Relaxed structures from a DFT study of H at the Σ17 (410)[001] symmetric tilt grain boundary in fcc Cu

They can include metastable forms and reference structures, such as a clean host or a free molecule. Learned potentials proposed many of the starting structures, and made any amorphous part.

A periodic cell (Cu162H), relaxed in r2SCAN with the first 27 atoms held:
163
Lattice="5.3635 -7.3714 0 5.3635 7.3714 0 0 0 23.923" pbc="T T T"
Cu 3.576 -4.219 0
Cu 7.151 -4.219 0
Cu 1.788 -2.368 0
Cu 5.363 -2.368 0
Cu 8.939 -2.368 0
Cu 3.576 -0.563 0
Cu 7.151 -0.563 0
Cu 5.363 3.152 0
Cu 5.363 6.808 0
Cu 5.363 -5.794 1.153
Cu 3.576 1.577 1.153
Cu 7.151 1.577 1.153
Cu 1.788 -0.205 1.53
Cu 5.363 -0.205 1.53
Cu 8.939 -0.205 1.53
Cu 3.576 -2.046 1.851
Cu 7.151 -2.046 1.851
Cu 5.363 5.325 1.851
Cu 3.576 -2.046 22.072
Cu 7.151 -2.046 22.072
Cu 5.363 5.325 22.072
Cu 1.788 -0.205 22.393
Cu 5.363 -0.205 22.393
Cu 8.939 -0.205 22.393
Cu 5.363 -5.794 22.77
Cu 3.576 1.577 22.77
Cu 7.151 1.577 22.77
Cu 5.364 -3.661 2.192
Cu 3.576 3.71 2.193
Cu 7.152 3.71 2.194
Cu 1.788 2.006 2.733
Cu 5.364 2.006 2.732
Cu 8.939 2.006 2.731
Cu 5.364 -7.179 3.202
Cu 3.576 0.192 3.202
Cu 7.152 0.191 3.202
Cu 1.79 -1.552 3.609
Cu 5.365 -1.552 3.61
Cu 8.941 -1.552 3.61
Cu 3.577 -3.252 4.021
Cu 7.153 -3.252 4.022
Cu 5.365 4.119 4.021
Cu 5.365 -4.968 4.432
Cu 3.578 2.403 4.432
Cu 7.153 2.401 4.432
Cu 5.367 0.65 4.888
Cu 1.79 0.651 4.889
Cu 8.941 0.651 4.888
Cu 3.579 -1.099 5.346
Cu 7.156 -1.099 5.347
Cu 5.369 6.273 5.345
Cu 5.366 -2.826 5.772
Cu 3.582 4.545 5.771
Cu 7.156 4.543 5.769
Cu 3.577 -4.55 6.178
Cu 7.156 -4.548 6.177
Cu 5.372 2.821 6.178
Cu 5.367 -6.274 6.601
Cu 3.583 1.097 6.601
Cu 7.157 1.094 6.606
Cu 1.795 -0.653 7.056
Cu 5.368 -0.65 7.056
Cu 8.948 -0.65 7.054
Cu 3.577 -2.405 7.514
Cu 7.159 -2.403 7.512
Cu 5.378 4.965 7.512
Cu 5.362 -4.124 7.924
Cu 3.593 3.247 7.924
Cu 7.159 3.25 7.936
Cu 1.796 1.542 8.335
Cu 5.375 1.546 8.345
Cu 8.943 1.547 8.344
Cu 3.584 -0.193 8.747
Cu 5.373 7.178 8.747
Cu 7.16 -0.203 8.752
Cu 1.797 -2.004 9.219
Cu 5.363 -2.006 9.205
Cu 8.961 -2.005 9.201
Cu 7.16 -3.725 9.699
Cu 3.584 -3.709 9.77
Cu 5.373 3.662 9.769
Cu 5.369 -5.331 10.098
Cu 3.589 2.04 10.098
Cu 7.161 2.039 10.103
Cu 1.798 0.21 10.425
Cu 5.375 0.194 10.428
Cu 8.95 0.196 10.426
Cu 3.581 -1.567 10.804
Cu 7.165 -1.583 10.789
Cu 5.376 5.802 10.805
Cu 5.374 -6.801 11.958
Cu 5.289 -3.17 11.956
H 7.173 -2.912 11.962
Cu 3.586 0.571 11.958
Cu 7.163 0.559 11.957
Cu 1.796 2.362 11.958
Cu 5.383 2.352 11.96
Cu 8.939 2.353 11.96
Cu 3.672 4.197 11.982
Cu 7.161 4.216 11.954
Cu 3.578 -1.572 13.115
Cu 7.161 -1.584 13.13
Cu 5.384 5.801 13.117
Cu 1.797 0.212 13.493
Cu 5.373 0.195 13.49
Cu 8.949 0.194 13.491
Cu 5.369 -5.333 13.821
Cu 3.59 2.039 13.82
Cu 7.162 2.035 13.815
Cu 3.584 -3.712 14.153
Cu 7.16 -3.727 14.224
Cu 5.374 3.66 14.152
Cu 1.798 -2.004 14.705
Cu 5.361 -2.007 14.715
Cu 8.96 -2.007 14.715
Cu 3.584 -0.195 15.172
Cu 7.159 -0.205 15.166
Cu 5.373 7.177 15.173
Cu 1.797 1.541 15.588
Cu 5.376 1.544 15.577
Cu 8.944 1.544 15.577
Cu 5.362 -4.127 15.996
Cu 3.594 3.245 15.995
Cu 7.159 3.247 15.983
Cu 3.577 -2.407 16.408
Cu 7.159 -2.403 16.408
Cu 5.378 4.965 16.407
Cu 1.795 -0.652 16.865
Cu 5.368 -0.652 16.866
Cu 8.948 -0.651 16.866
Cu 5.368 -6.276 17.32
Cu 3.584 1.095 17.319
Cu 7.157 1.091 17.314
Cu 3.577 -4.55 17.744
Cu 7.158 -4.548 17.745
Cu 5.373 2.82 17.743
Cu 5.366 -2.827 18.149
Cu 3.582 4.544 18.149
Cu 7.156 4.543 18.152
Cu 3.579 -1.099 18.576
Cu 7.156 -1.099 18.575
Cu 5.369 6.273 18.576
Cu 5.367 0.649 19.033
Cu 8.942 0.65 19.033
Cu 1.792 0.651 19.032
Cu 5.365 -4.969 19.49
Cu 3.579 2.402 19.49
Cu 7.154 2.4 19.489
Cu 3.578 -3.252 19.902
Cu 7.153 -3.251 19.902
Cu 5.365 4.12 19.901
Cu 1.789 -1.552 20.312
Cu 5.365 -1.552 20.311
Cu 8.941 -1.552 20.311
Cu 5.365 -7.18 20.721
Cu 3.577 0.191 20.721
Cu 7.153 0.191 20.72
Cu 1.789 2.006 21.19
Cu 5.365 2.006 21.19
Cu 8.94 2.007 21.191
Cu 5.364 -3.661 21.73
Cu 3.576 3.71 21.729
Cu 7.152 3.71 21.727

A periodic cell (Cu162H), relaxed in r2SCAN with the first 27 atoms held:
163
Lattice="5.3635 -7.3714 0 5.3635 7.3714 0 0 0 23.923" pbc="T T T"
Cu 3.576 -4.219 0
Cu 7.151 -4.219 0
Cu 1.788 -2.368 0
Cu 5.363 -2.368 0
Cu 8.939 -2.368 0
Cu 3.576 -0.563 0
Cu 7.151 -0.563 0
Cu 5.363 3.152 0
Cu 5.363 6.808 0
Cu 5.363 -5.794 1.153
Cu 3.576 1.577 1.153
Cu 7.151 1.577 1.153
Cu 1.788 -0.205 1.53
Cu 5.363 -0.205 1.53
Cu 8.939 -0.205 1.53
Cu 3.576 -2.046 1.851
Cu 7.151 -2.046 1.851
Cu 5.363 5.325 1.851
Cu 3.576 -2.046 22.072
Cu 7.151 -2.046 22.072
Cu 5.363 5.325 22.072
Cu 1.788 -0.205 22.393
Cu 5.363 -0.205 22.393
Cu 8.939 -0.205 22.393
Cu 5.363 -5.794 22.77
Cu 3.576 1.577 22.77
Cu 7.151 1.577 22.77
Cu 5.363 -3.663 2.193
Cu 3.576 3.709 2.192
Cu 7.151 3.709 2.192
Cu 1.788 2.003 2.733
Cu 5.363 2.002 2.732
Cu 8.94 2.003 2.733
Cu 5.364 -7.182 3.202
Cu 3.577 0.188 3.202
Cu 7.152 0.188 3.202
Cu 1.79 -1.556 3.608
Cu 5.366 -1.556 3.609
Cu 8.941 -1.556 3.608
Cu 3.577 -3.257 4.021
Cu 7.153 -3.257 4.021
Cu 5.365 4.114 4.021
Cu 5.366 -4.974 4.434
Cu 3.578 2.396 4.43
Cu 7.153 2.397 4.43
Cu 1.791 0.643 4.888
Cu 5.367 0.641 4.889
Cu 8.942 0.643 4.888
Cu 3.579 -1.108 5.346
Cu 7.157 -1.107 5.346
Cu 5.367 6.265 5.345
Cu 5.369 -2.835 5.77
Cu 3.582 4.536 5.77
Cu 7.155 4.537 5.771
Cu 3.578 -4.558 6.176
Cu 7.159 -4.559 6.176
Cu 5.369 2.812 6.175
Cu 5.369 -6.285 6.601
Cu 3.581 1.085 6.599
Cu 7.157 1.085 6.599
Cu 1.791 -0.664 7.057
Cu 5.37 -0.664 7.06
Cu 8.95 -0.664 7.057
Cu 3.578 -2.417 7.514
Cu 7.164 -2.417 7.514
Cu 5.372 4.958 7.518
Cu 5.371 -4.137 7.923
Cu 3.593 3.236 7.923
Cu 7.149 3.235 7.924
Cu 1.797 1.531 8.337
Cu 5.37 1.53 8.339
Cu 8.945 1.53 8.338
Cu 3.577 -0.207 8.747
Cu 7.167 -0.208 8.746
Cu 5.373 7.165 8.752
Cu 1.798 -2.018 9.222
Cu 5.373 -2.028 9.195
Cu 8.949 -2.018 9.223
Cu 3.556 -3.745 9.726
Cu 7.189 -3.744 9.728
Cu 5.373 3.651 9.764
Cu 5.372 -5.339 10.091
Cu 3.595 2.019 10.099
Cu 7.151 2.019 10.1
Cu 1.804 0.185 10.431
Cu 5.374 0.204 10.43
Cu 8.944 0.185 10.431
Cu 3.583 -1.611 10.819
Cu 7.165 -1.612 10.819
Cu 5.375 5.789 10.81
H 5.372 -1.822 10.956
Cu 1.796 2.378 11.947
Cu 8.95 2.378 11.947
Cu 5.374 -6.8 11.952
Cu 3.576 0.565 11.967
Cu 7.172 0.565 11.967
Cu 5.373 2.355 11.961
Cu 3.597 4.213 11.955
Cu 7.149 4.212 11.957
Cu 5.374 -3.158 12.167
Cu 3.537 -1.556 13.14
Cu 7.212 -1.556 13.141
Cu 5.373 5.806 13.117
Cu 1.786 0.223 13.5
Cu 5.373 0.215 13.499
Cu 8.959 0.224 13.5
Cu 5.372 -5.31 13.806
Cu 3.585 2.048 13.816
Cu 7.158 2.048 13.816
Cu 3.574 -3.702 14.155
Cu 7.169 -3.702 14.156
Cu 5.371 3.666 14.152
Cu 1.778 -1.996 14.721
Cu 5.372 -1.996 14.689
Cu 8.967 -1.995 14.722
Cu 3.58 -0.18 15.176
Cu 7.162 -0.18 15.175
Cu 5.371 7.193 15.176
Cu 1.794 1.562 15.581
Cu 5.371 1.559 15.582
Cu 8.949 1.562 15.581
Cu 5.371 -4.112 15.988
Cu 3.583 3.255 15.987
Cu 7.158 3.255 15.987
Cu 3.582 -2.396 16.4
Cu 7.159 -2.396 16.399
Cu 5.371 4.971 16.414
Cu 1.793 -0.641 16.867
Cu 5.369 -0.646 16.857
Cu 8.946 -0.641 16.867
Cu 5.369 -6.265 17.322
Cu 3.58 1.104 17.32
Cu 7.157 1.104 17.321
Cu 3.581 -4.539 17.742
Cu 7.157 -4.539 17.742
Cu 5.369 2.83 17.743
Cu 5.367 -2.82 18.146
Cu 3.578 4.551 18.15
Cu 7.157 4.551 18.15
Cu 3.581 -1.092 18.573
Cu 7.154 -1.093 18.573
Cu 5.367 6.28 18.576
Cu 1.791 0.657 19.033
Cu 5.367 0.654 19.03
Cu 8.942 0.657 19.033
Cu 5.365 -4.962 19.49
Cu 3.578 2.408 19.49
Cu 7.153 2.408 19.49
Cu 3.578 -3.247 19.901
Cu 7.152 -3.247 19.901
Cu 5.365 4.124 19.902
Cu 1.79 -1.548 20.311
Cu 5.365 -1.549 20.31
Cu 8.94 -1.548 20.311
Cu 5.365 -7.177 20.721
Cu 3.577 0.194 20.72
Cu 7.152 0.194 20.72
Cu 1.789 2.01 21.191
Cu 5.364 2.008 21.189
Cu 8.94 2.01 21.191
Cu 5.364 -3.66 21.731
Cu 3.576 3.711 21.729
Cu 7.152 3.712 21.729

A periodic cell (Cu162H), relaxed in r2SCAN with the first 27 atoms held:
163
Lattice="5.3635 -7.3714 0 5.3635 7.3714 0 0 0 23.923" pbc="T T T"
Cu 3.576 -4.219 0
Cu 7.151 -4.219 0
Cu 1.788 -2.368 0
Cu 5.363 -2.368 0
Cu 8.939 -2.368 0
Cu 3.576 -0.563 0
Cu 7.151 -0.563 0
Cu 5.363 3.152 0
Cu 5.363 6.808 0
Cu 5.363 -5.794 1.153
Cu 3.576 1.577 1.153
Cu 7.151 1.577 1.153
Cu 1.788 -0.205 1.53
Cu 5.363 -0.205 1.53
Cu 8.939 -0.205 1.53
Cu 3.576 -2.046 1.851
Cu 7.151 -2.046 1.851
Cu 5.363 5.325 1.851
Cu 3.576 -2.046 22.072
Cu 7.151 -2.046 22.072
Cu 5.363 5.325 22.072
Cu 1.788 -0.205 22.393
Cu 5.363 -0.205 22.393
Cu 8.939 -0.205 22.393
Cu 5.363 -5.794 22.77
Cu 3.576 1.577 22.77
Cu 7.151 1.577 22.77
Cu 5.364 -3.662 2.193
Cu 3.575 3.709 2.191
Cu 7.152 3.709 2.192
Cu 1.788 2.004 2.732
Cu 5.364 2.005 2.729
Cu 8.94 2.004 2.733
Cu 5.364 -7.181 3.202
Cu 3.576 0.189 3.201
Cu 7.153 0.19 3.201
Cu 1.788 -1.554 3.607
Cu 5.366 -1.553 3.607
Cu 8.943 -1.554 3.608
Cu 3.576 -3.255 4.02
Cu 7.155 -3.255 4.019
Cu 5.364 4.115 4.018
Cu 5.366 -4.972 4.434
Cu 3.58 2.398 4.429
Cu 7.152 2.399 4.43
Cu 1.79 0.646 4.887
Cu 5.366 0.648 4.884
Cu 8.942 0.647 4.891
Cu 3.578 -1.103 5.343
Cu 7.158 -1.103 5.343
Cu 5.366 6.268 5.345
Cu 5.371 -2.829 5.764
Cu 3.583 4.54 5.768
Cu 7.151 4.542 5.766
Cu 3.577 -4.554 6.175
Cu 7.163 -4.555 6.173
Cu 5.37 2.817 6.177
Cu 5.37 -6.282 6.601
Cu 3.581 1.089 6.603
Cu 7.154 1.089 6.601
Cu 5.371 -0.652 7.044
Cu 1.793 -0.656 7.055
Cu 8.946 -0.661 7.06
Cu 3.578 -2.41 7.504
Cu 7.167 -2.412 7.509
Cu 5.369 4.964 7.518
Cu 5.377 -4.127 7.907
Cu 3.594 3.243 7.926
Cu 7.151 3.242 7.925
Cu 1.8 1.541 8.34
Cu 5.367 1.537 8.343
Cu 8.94 1.529 8.332
Cu 3.585 -0.207 8.75
Cu 7.159 -0.208 8.752
Cu 5.373 7.169 8.752
Cu 1.798 -2.008 9.214
Cu 5.374 -1.99 9.177
Cu 8.948 -2.012 9.231
Cu 3.555 -3.711 9.699
Cu 7.184 -3.717 9.732
Cu 5.375 3.658 9.765
Cu 5.383 -5.356 10.076
Cu 3.592 2.032 10.105
Cu 7.145 2.021 10.092
Cu 1.799 0.203 10.427
Cu 5.372 0.186 10.432
Cu 8.947 0.182 10.431
Cu 3.586 -1.589 10.811
Cu 7.133 -1.598 10.814
Cu 5.387 5.792 10.811
H 4.631 -4.06 11.003
Cu 3.588 4.216 11.91
Cu 5.376 -6.814 11.964
Cu 3.586 0.547 11.961
Cu 7.168 0.561 11.957
Cu 1.821 2.36 11.964
Cu 5.368 2.353 11.959
Cu 8.926 2.378 11.978
Cu 7.101 4.231 12.044
Cu 5.425 -3.116 12.243
Cu 3.557 -1.574 13.131
Cu 7.214 -1.569 13.127
Cu 5.339 5.798 13.123
Cu 1.792 0.205 13.498
Cu 5.377 0.187 13.488
Cu 8.95 0.227 13.501
Cu 5.381 -5.339 13.84
Cu 3.591 2.027 13.819
Cu 7.156 2.046 13.81
Cu 3.577 -3.712 14.189
Cu 7.179 -3.715 14.167
Cu 5.359 3.658 14.161
Cu 1.776 -2.008 14.704
Cu 5.381 -2.012 14.689
Cu 8.956 -1.993 14.735
Cu 3.583 -0.196 15.176
Cu 7.161 -0.19 15.177
Cu 5.371 7.18 15.181
Cu 1.803 1.547 15.587
Cu 5.373 1.543 15.575
Cu 8.944 1.551 15.591
Cu 5.376 -4.12 15.998
Cu 3.586 3.247 15.989
Cu 7.151 3.247 15.993
Cu 3.581 -2.402 16.402
Cu 7.159 -2.403 16.41
Cu 5.371 4.965 16.416
Cu 1.794 -0.653 16.865
Cu 5.37 -0.657 16.859
Cu 8.945 -0.645 16.874
Cu 5.372 -6.272 17.322
Cu 3.585 1.094 17.321
Cu 7.153 1.097 17.323
Cu 3.58 -4.544 17.743
Cu 7.16 -4.547 17.746
Cu 5.367 2.821 17.746
Cu 5.367 -2.826 18.152
Cu 3.58 4.545 18.151
Cu 7.156 4.544 18.152
Cu 3.58 -1.099 18.576
Cu 7.155 -1.097 18.577
Cu 5.369 6.276 18.578
Cu 5.366 0.647 19.032
Cu 1.793 0.651 19.033
Cu 8.942 0.654 19.035
Cu 5.366 -4.967 19.492
Cu 3.578 2.403 19.491
Cu 7.153 2.403 19.491
Cu 3.578 -3.251 19.903
Cu 7.153 -3.251 19.902
Cu 5.365 4.122 19.902
Cu 1.789 -1.551 20.312
Cu 5.365 -1.551 20.313
Cu 8.941 -1.55 20.312
Cu 5.365 -7.178 20.721
Cu 3.577 0.192 20.721
Cu 7.152 0.192 20.722
Cu 1.789 2.007 21.191
Cu 5.365 2.006 21.189
Cu 8.94 2.007 21.192
Cu 5.364 -3.661 21.731
Cu 3.577 3.711 21.729
Cu 7.151 3.711 21.729

A periodic cell (Cu162H), relaxed in r2SCAN with the first 27 atoms held:
163
Lattice="5.3635 -7.3714 0 5.3635 7.3714 0 0 0 23.923" pbc="T T T"
Cu 3.576 -4.219 0
Cu 7.151 -4.219 0
Cu 1.788 -2.368 0
Cu 5.363 -2.368 0
Cu 8.939 -2.368 0
Cu 3.576 -0.563 0
Cu 7.151 -0.563 0
Cu 5.363 3.152 0
Cu 5.363 6.808 0
Cu 5.363 -5.794 1.153
Cu 3.576 1.577 1.153
Cu 7.151 1.577 1.153
Cu 1.788 -0.205 1.53
Cu 5.363 -0.205 1.53
Cu 8.939 -0.205 1.53
Cu 3.576 -2.046 1.851
Cu 7.151 -2.046 1.851
Cu 5.363 5.325 1.851
Cu 3.576 -2.046 22.072
Cu 7.151 -2.046 22.072
Cu 5.363 5.325 22.072
Cu 1.788 -0.205 22.393
Cu 5.363 -0.205 22.393
Cu 8.939 -0.205 22.393
Cu 5.363 -5.794 22.77
Cu 3.576 1.577 22.77
Cu 7.151 1.577 22.77
Cu 5.364 -3.662 2.192
Cu 3.576 3.709 2.191
Cu 7.152 3.709 2.192
Cu 1.789 2.005 2.732
Cu 5.364 2.004 2.731
Cu 8.941 2.006 2.732
Cu 5.365 -7.18 3.202
Cu 3.578 0.19 3.201
Cu 7.154 0.19 3.201
Cu 1.791 -1.554 3.608
Cu 5.368 -1.554 3.608
Cu 8.943 -1.554 3.608
Cu 3.579 -3.254 4.022
Cu 7.155 -3.255 4.019
Cu 5.365 4.116 4.019
Cu 5.367 -4.97 4.433
Cu 3.582 2.4 4.429
Cu 7.154 2.399 4.429
Cu 1.793 0.647 4.886
Cu 5.369 0.645 4.888
Cu 8.943 0.647 4.889
Cu 3.582 -1.102 5.343
Cu 7.159 -1.103 5.345
Cu 5.368 6.268 5.344
Cu 5.373 -2.83 5.769
Cu 3.582 4.541 5.77
Cu 7.155 4.54 5.769
Cu 3.58 -4.554 6.175
Cu 7.164 -4.555 6.173
Cu 5.374 2.816 6.176
Cu 5.371 -6.282 6.598
Cu 3.586 1.091 6.599
Cu 7.159 1.089 6.603
Cu 1.796 -0.655 7.052
Cu 5.374 -0.658 7.059
Cu 8.948 -0.655 7.06
Cu 3.582 -2.41 7.503
Cu 7.167 -2.412 7.516
Cu 5.37 4.958 7.51
Cu 5.379 -4.134 7.912
Cu 3.596 3.241 7.926
Cu 7.16 3.244 7.931
Cu 1.803 1.54 8.336
Cu 5.376 1.542 8.34
Cu 8.945 1.541 8.341
Cu 3.585 -0.198 8.745
Cu 5.374 7.163 8.744
Cu 7.162 -0.206 8.756
Cu 1.79 -2.005 9.201
Cu 5.389 -1.997 9.198
Cu 8.96 -2.01 9.222
Cu 3.576 -3.733 9.733
Cu 7.191 -3.727 9.737
Cu 5.379 3.656 9.767
Cu 5.389 -5.368 10.076
Cu 3.594 2.032 10.104
Cu 7.163 2.039 10.108
Cu 1.804 0.191 10.427
Cu 5.378 0.217 10.426
Cu 8.955 0.201 10.428
H 4.729 -2.8 10.66
Cu 3.563 -1.576 10.819
Cu 7.184 -1.595 10.817
Cu 5.389 5.791 10.813
Cu 3.593 4.207 11.946
Cu 5.375 -6.801 11.96
Cu 3.579 0.558 11.962
Cu 7.163 0.553 11.958
Cu 1.798 2.369 11.952
Cu 5.367 2.352 11.964
Cu 8.939 2.352 11.969
Cu 7.114 4.205 12.05
Cu 5.395 -3.164 12.248
Cu 3.548 -1.56 13.145
Cu 7.201 -1.568 13.131
Cu 5.35 5.804 13.121
Cu 1.788 0.212 13.501
Cu 5.371 0.19 13.488
Cu 8.95 0.215 13.502
Cu 5.371 -5.326 13.823
Cu 3.585 2.034 13.819
Cu 7.149 2.038 13.816
Cu 3.567 -3.712 14.17
Cu 7.17 -3.712 14.162
Cu 5.361 3.661 14.159
Cu 1.773 -2.005 14.711
Cu 5.373 -2.008 14.695
Cu 8.955 -2.001 14.727
Cu 3.58 -0.188 15.182
Cu 7.158 -0.19 15.177
Cu 5.368 7.185 15.178
Cu 5.368 1.546 15.578
Cu 1.794 1.551 15.586
Cu 8.942 1.552 15.587
Cu 5.369 -4.121 15.995
Cu 3.58 3.247 15.989
Cu 7.151 3.247 15.991
Cu 3.577 -2.403 16.401
Cu 7.156 -2.404 16.406
Cu 5.368 4.967 16.415
Cu 1.791 -0.65 16.866
Cu 5.367 -0.655 16.861
Cu 8.942 -0.648 16.871
Cu 5.366 -6.272 17.323
Cu 3.58 1.097 17.324
Cu 7.152 1.097 17.323
Cu 3.577 -4.545 17.744
Cu 7.156 -4.546 17.745
Cu 5.365 2.823 17.743
Cu 5.364 -2.825 18.149
Cu 3.577 4.545 18.152
Cu 7.154 4.545 18.151
Cu 3.578 -1.098 18.576
Cu 7.152 -1.098 18.577
Cu 5.366 6.276 18.578
Cu 5.365 0.649 19.032
Cu 1.79 0.652 19.034
Cu 8.94 0.653 19.034
Cu 5.364 -4.967 19.491
Cu 3.577 2.404 19.492
Cu 7.151 2.404 19.491
Cu 3.576 -3.251 19.903
Cu 7.151 -3.25 19.902
Cu 5.364 4.121 19.902
Cu 1.788 -1.55 20.312
Cu 5.363 -1.552 20.312
Cu 8.94 -1.55 20.312
Cu 5.364 -7.178 20.722
Cu 3.576 0.192 20.721
Cu 7.151 0.192 20.721
Cu 1.788 2.007 21.191
Cu 5.364 2.006 21.189
Cu 8.939 2.007 21.191
Cu 5.364 -3.661 21.731
Cu 3.575 3.711 21.729
Cu 7.151 3.711 21.729

A periodic cell (Cu162H), relaxed in r2SCAN with the first 27 atoms held:
163
Lattice="5.3635 -7.3714 0 5.3635 7.3714 0 0 0 23.923" pbc="T T T"
Cu 3.576 -4.219 0
Cu 7.151 -4.219 0
Cu 1.788 -2.368 0
Cu 5.363 -2.368 0
Cu 8.939 -2.368 0
Cu 3.576 -0.563 0
Cu 7.151 -0.563 0
Cu 5.363 3.152 0
Cu 5.363 6.808 0
Cu 5.363 -5.794 1.153
Cu 3.576 1.577 1.153
Cu 7.151 1.577 1.153
Cu 1.788 -0.205 1.53
Cu 5.363 -0.205 1.53
Cu 8.939 -0.205 1.53
Cu 3.576 -2.046 1.851
Cu 7.151 -2.046 1.851
Cu 5.363 5.325 1.851
Cu 3.576 -2.046 22.072
Cu 7.151 -2.046 22.072
Cu 5.363 5.325 22.072
Cu 1.788 -0.205 22.393
Cu 5.363 -0.205 22.393
Cu 8.939 -0.205 22.393
Cu 5.363 -5.794 22.77
Cu 3.576 1.577 22.77
Cu 7.151 1.577 22.77
Cu 5.364 -3.661 2.192
Cu 3.576 3.71 2.193
Cu 7.152 3.71 2.192
Cu 1.788 2.006 2.731
Cu 5.364 2.006 2.732
Cu 8.94 2.006 2.731
Cu 5.365 -7.18 3.201
Cu 3.577 0.19 3.203
Cu 7.152 0.192 3.202
Cu 1.791 -1.552 3.61
Cu 5.365 -1.552 3.61
Cu 8.941 -1.552 3.609
Cu 3.579 -3.253 4.021
Cu 7.152 -3.252 4.021
Cu 5.366 4.119 4.019
Cu 5.365 -4.968 4.432
Cu 3.577 2.402 4.43
Cu 7.154 2.404 4.432
Cu 1.79 0.65 4.888
Cu 5.366 0.651 4.888
Cu 8.943 0.651 4.888
Cu 3.58 -1.1 5.35
Cu 7.156 -1.099 5.346
Cu 5.367 6.271 5.344
Cu 5.369 -2.826 5.774
Cu 3.582 4.542 5.769
Cu 7.156 4.545 5.772
Cu 7.156 -4.551 6.178
Cu 3.582 -4.548 6.179
Cu 5.367 2.823 6.174
Cu 5.37 -6.276 6.601
Cu 3.578 1.095 6.602
Cu 7.158 1.096 6.598
Cu 1.79 -0.652 7.057
Cu 8.949 -0.653 7.055
Cu 5.372 -0.65 7.055
Cu 3.581 -2.407 7.518
Cu 7.167 -2.408 7.511
Cu 5.372 4.965 7.515
Cu 5.376 -4.126 7.93
Cu 3.583 3.246 7.93
Cu 7.153 3.245 7.925
Cu 1.794 1.547 8.344
Cu 8.947 1.543 8.337
Cu 5.369 1.552 8.331
Cu 3.581 -0.2 8.745
Cu 7.165 -0.196 8.744
Cu 5.371 7.18 8.751
Cu 1.792 -2.012 9.217
Cu 5.386 -2.006 9.195
Cu 8.956 -2.006 9.21
Cu 3.579 -3.727 9.731
Cu 7.167 -3.712 9.765
Cu 5.365 3.659 9.766
Cu 5.374 -5.323 10.111
Cu 3.584 2.029 10.095
Cu 7.156 2.045 10.104
Cu 1.798 0.194 10.428
Cu 5.383 0.224 10.399
Cu 8.948 0.209 10.425
Cu 3.569 -1.591 10.786
Cu 7.187 -1.573 10.8
Cu 5.371 5.796 10.806
Cu 5.371 -6.807 11.959
Cu 5.448 -3.246 11.967
H 4.75 -1.72 11.954
Cu 3.592 0.561 11.957
Cu 7.157 0.565 11.959
Cu 1.817 2.344 11.96
Cu 5.358 2.353 11.96
Cu 8.935 2.368 11.959
Cu 3.584 4.215 11.966
Cu 7.105 4.194 11.961
Cu 3.569 -1.593 13.13
Cu 7.185 -1.575 13.121
Cu 5.37 5.794 13.115
Cu 1.797 0.195 13.49
Cu 5.38 0.224 13.519
Cu 8.947 0.208 13.493
Cu 5.374 -5.325 13.809
Cu 3.584 2.029 13.822
Cu 7.157 2.043 13.816
Cu 3.579 -3.729 14.19
Cu 7.165 -3.714 14.156
Cu 5.365 3.656 14.158
Cu 1.793 -2.014 14.702
Cu 5.383 -2.005 14.727
Cu 8.954 -2.007 14.709
Cu 3.58 -0.202 15.173
Cu 7.163 -0.196 15.175
Cu 5.37 7.178 15.168
Cu 1.794 1.545 15.578
Cu 5.37 1.55 15.592
Cu 8.948 1.542 15.584
Cu 5.376 -4.128 15.989
Cu 3.581 3.244 15.988
Cu 7.153 3.243 15.995
Cu 3.58 -2.407 16.404
Cu 7.166 -2.409 16.408
Cu 5.371 4.964 16.405
Cu 1.789 -0.653 16.864
Cu 5.371 -0.65 16.867
Cu 8.948 -0.654 16.866
Cu 5.37 -6.277 17.319
Cu 3.578 1.093 17.319
Cu 7.159 1.094 17.323
Cu 7.157 -4.55 17.743
Cu 3.583 -4.549 17.742
Cu 5.366 2.823 17.748
Cu 5.369 -2.827 18.147
Cu 7.156 4.544 18.149
Cu 3.581 4.542 18.151
Cu 3.579 -1.1 18.572
Cu 7.156 -1.099 18.575
Cu 5.367 6.272 18.577
Cu 1.79 0.649 19.033
Cu 5.367 0.65 19.034
Cu 8.944 0.65 19.033
Cu 5.366 -4.969 19.49
Cu 3.577 2.401 19.491
Cu 7.154 2.403 19.49
Cu 3.578 -3.252 19.902
Cu 7.152 -3.251 19.901
Cu 5.366 4.12 19.903
Cu 1.79 -1.552 20.311
Cu 5.364 -1.552 20.311
Cu 8.941 -1.552 20.311
Cu 5.365 -7.18 20.722
Cu 3.577 0.191 20.72
Cu 7.153 0.191 20.72
Cu 1.788 2.007 21.191
Cu 5.364 2.007 21.191
Cu 8.94 2.007 21.191
Cu 5.364 -3.661 21.73
Cu 3.576 3.71 21.727
Cu 7.152 3.711 21.73
